Relaxed structures from a DFT study of Cu substituting for Co at the coincidence interface of B20 CoSi(001) with Ti-terminated TiN(111)

They can include metastable forms and reference structures, such as a clean host or a free molecule. Learned potentials proposed many of the starting structures, and made any amorphous part.

A slab (Co71CuN45Si72Ti60, net moment 7.2 μB), relaxed in r2SCAN with the first 54 atoms held:
249
Lattice="8.7644 0 0 -4.3822 13.1466 0 0 0 34.04" pbc="T T F"
N 2.917 3.534 12.516
N 0.014 3.611 12.501
N -1.472 6.168 12.519
N 1.44 6.208 12.533
N 4.38 0.949 12.618
N 1.45 0.997 12.553
N 7.294 0.954 12.572
N 5.823 3.569 12.569
N 4.365 6.162 12.551
N -0.006 8.824 12.609
N 2.901 8.774 12.597
N 5.819 8.817 12.614
N -1.475 11.44 12.634
N 4.403 11.509 12.608
N 1.457 11.472 12.668
Ti 7.329 2.768 13.596
Ti 2.895 5.268 13.582
Ti 2.973 10.552 13.641
Ti 0.004 0.122 13.714
Ti 2.877 0.099 13.688
Ti -0.015 5.352 13.735
Ti -1.472 7.897 13.672
Ti 5.854 0.094 13.85
Ti 4.371 2.693 13.777
Ti 1.453 2.789 13.754
Ti 5.835 5.296 13.75
Ti 1.444 7.903 13.841
Ti 4.337 7.865 13.765
Ti -2.953 10.542 13.784
Ti -0.01 10.596 13.877
Si 2.731 1.835 15.731
Co -0.924 4.048 15.664
Co 3.558 4.154 15.66
Si 2.69 6.474 15.738
Si 6.923 1.785 15.807
Si -1.687 6.347 15.753
Co -0.784 8.612 15.798
Co 3.519 8.699 15.791
Co -0.718 12.825 15.825
Co 3.406 12.785 15.813
Si -1.666 10.73 15.935
Si 2.469 10.727 15.968
Si 1.313 4.169 16.13
Si -3.056 12.839 16.119
Si 5.69 4.057 16.34
Si 5.723 8.518 16.328
Co 0.435 1.923 16.429
Co 0.453 6.366 16.543
Co 4.849 6.366 16.525
Si 1.326 8.508 16.544
Co 4.838 10.729 16.612
Si 1.307 12.811 16.645
Co 4.795 1.92 16.656
Co 0.402 10.696 16.824
Cu 7.295 1.002 4.65
Ti -0.009 0.082 6.539
Ti 2.912 0.083 6.524
Ti 5.833 0.083 6.54
Ti 1.44 2.713 6.494
Ti 4.384 2.712 6.496
Ti 7.297 2.722 6.525
Ti -0.008 5.357 6.5
Ti 2.912 5.361 6.5
Ti 5.833 5.36 6.503
Ti -1.471 7.993 6.518
Ti 1.449 7.989 6.517
Ti 4.374 7.987 6.518
Ti -2.933 10.605 6.529
Ti -0.008 10.604 6.531
Ti 2.913 10.618 6.529
N -0.009 1.833 7.64
N 2.916 1.838 7.627
N 5.832 1.832 7.642
N -1.472 4.483 7.629
N 1.455 4.466 7.62
N 4.371 4.466 7.619
N -0.012 7.105 7.639
N 2.912 7.105 7.637
N 5.834 7.105 7.641
N -1.47 9.732 7.66
N 1.454 9.729 7.658
N 4.368 9.727 7.656
N -2.919 12.344 7.66
N -0.018 12.344 7.662
N 2.91 12.348 7.661
Ti -0.012 3.585 8.836
Ti 2.917 3.579 8.833
Ti 5.832 3.579 8.837
Ti -1.471 6.214 8.845
Ti 1.454 6.215 8.832
Ti 4.37 6.212 8.839
Ti 4.37 0.946 8.863
Ti 7.293 0.948 8.866
Ti 1.457 0.953 8.854
Ti -2.931 8.847 8.874
Ti -0.01 8.845 8.873
Ti 2.909 8.843 8.869
Ti -1.465 11.473 8.882
Ti 1.449 11.468 8.884
Ti 4.373 11.47 8.876
N -0.008 0.073 10.126
N 2.921 0.063 10.126
N 5.827 0.068 10.138
N 1.457 2.704 10.09
N 4.378 2.698 10.095
N 7.29 2.706 10.096
N -0.009 5.348 10.091
N 2.914 5.333 10.082
N 5.83 5.339 10.092
N -1.475 7.967 10.121
N 1.448 7.971 10.123
N 4.372 7.967 10.117
N -2.929 10.589 10.14
N 2.908 10.588 10.14
N -0.009 10.588 10.152
Ti 0.006 1.829 11.34
Ti 1.438 4.447 11.304
Ti 4.392 4.442 11.345
Ti -1.482 4.471 11.342
Ti 2.917 1.826 11.354
Ti 5.827 1.813 11.358
Ti -0.004 7.092 11.362
Ti 2.906 7.094 11.361
Ti 5.819 7.078 11.368
Ti -1.464 9.723 11.415
Ti 1.437 9.722 11.42
Ti 4.371 9.714 11.394
Ti -2.937 12.325 11.365
Ti 0.008 12.326 11.438
Ti 2.908 12.355 11.402
Co 2.56 0.958 17.848
Co -1.782 5.374 17.844
Co 2.592 5.376 17.805
Co 7.019 0.999 17.944
Si -0.874 3.224 17.88
Si 3.454 3.244 17.884
Si -0.892 7.61 17.942
Si 3.506 7.627 17.927
Co -1.811 9.731 17.966
Co 2.615 9.761 18.011
Si -0.923 12.006 18.041
Si 3.509 11.986 18.012
Si 0.465 1.039 18.704
Si 0.473 5.402 18.677
Si 4.841 5.405 18.677
Si 4.836 1.047 18.781
Co 1.345 3.159 18.761
Co 5.74 3.174 18.788
Co 1.358 7.538 18.812
Co 5.729 7.532 18.801
Si 4.841 9.793 18.773
Si 0.468 9.779 18.857
Co -3.042 11.931 18.859
Co 1.355 11.947 18.902
Co -0.843 4.099 20.048
Co 3.522 4.099 20.039
Si 2.644 1.868 20.125
Si 7.049 1.875 20.143
Si -1.724 6.217 20.119
Si 2.662 6.222 20.113
Co -0.865 8.449 20.107
Co 3.536 8.457 20.105
Co -0.869 12.883 20.127
Co 3.544 12.881 20.124
Si -1.734 10.613 20.185
Si 2.669 10.623 20.195
Si 1.288 4.048 20.924
Si 5.67 4.048 20.929
Co 0.427 1.917 21.01
Co 4.79 1.918 21.009
Co 0.416 6.273 20.992
Co 4.797 6.27 20.988
Si 1.291 8.408 20.972
Si 5.672 8.411 20.962
Co 0.408 10.666 21.045
Co 4.802 10.669 21.037
Si -3.103 12.82 20.985
Si 1.281 12.821 20.998
Co 2.591 0.994 22.297
Co 6.986 0.998 22.284
Si -0.907 3.22 22.334
Si 3.477 3.233 22.325
Co -1.779 5.353 22.277
Co 2.601 5.358 22.271
Si -0.904 7.593 22.339
Si 3.48 7.594 22.337
Co -1.784 9.739 22.307
Co 2.599 9.741 22.302
Si -0.906 11.994 22.362
Si 3.479 11.998 22.358
Si 0.463 5.41 23.14
Si 4.85 5.41 23.137
Si 4.851 1.04 23.153
Si 0.452 1.051 23.174
Co 1.331 3.18 23.2
Co 5.726 3.168 23.204
Co 1.331 7.552 23.206
Co 5.717 7.554 23.205
Si 0.465 9.8 23.169
Si 4.848 9.798 23.158
Co -3.041 11.956 23.231
Co 1.332 11.951 23.226
Si 2.647 1.875 24.546
Co -0.848 4.098 24.483
Co 3.54 4.107 24.471
Si -1.74 6.238 24.545
Si 2.644 6.241 24.541
Co -0.853 8.486 24.483
Co 3.535 8.486 24.478
Co -0.833 12.884 24.485
Co 3.511 12.871 24.494
Si 7.003 1.824 24.645
Si -1.732 10.635 24.562
Si 2.634 10.625 24.553
Co 0.384 1.904 25.413
Co 4.794 1.881 25.371
Si 1.279 4.039 25.365
Si 5.663 4.034 25.367
Co 0.39 6.27 25.366
Co 4.778 6.271 25.363
Si 1.272 8.421 25.361
Si 5.66 8.424 25.364
Co 0.395 10.663 25.381
Co 4.776 10.659 25.364
Si -3.131 12.848 25.37
Si 1.36 12.875 25.428
Co 2.686 0.965 26.63
Co 2.634 5.344 26.639
Co 2.627 9.708 26.645
Co -1.742 5.351 26.651
Co -1.758 9.736 26.66
Si 3.458 11.965 26.809
Si 3.531 3.204 26.901
Si -0.88 7.582 26.915
Si 3.506 7.571 26.908
Si -0.872 11.972 26.927
Si -0.867 3.19 26.967
Si 4.993 0.958 27.499
Co 1.341 3.154 27.515
Co 5.713 3.174 27.485
Si 0.493 5.35 27.529
Si 4.874 5.361 27.524
Co 1.31 7.513 27.485
Co 5.692 7.527 27.483
Si 0.483 9.717 27.536
Si 4.855 9.725 27.522
Co -3.113 11.944 27.482
Co 1.33 11.879 27.466
Si 0.658 1.009 27.581
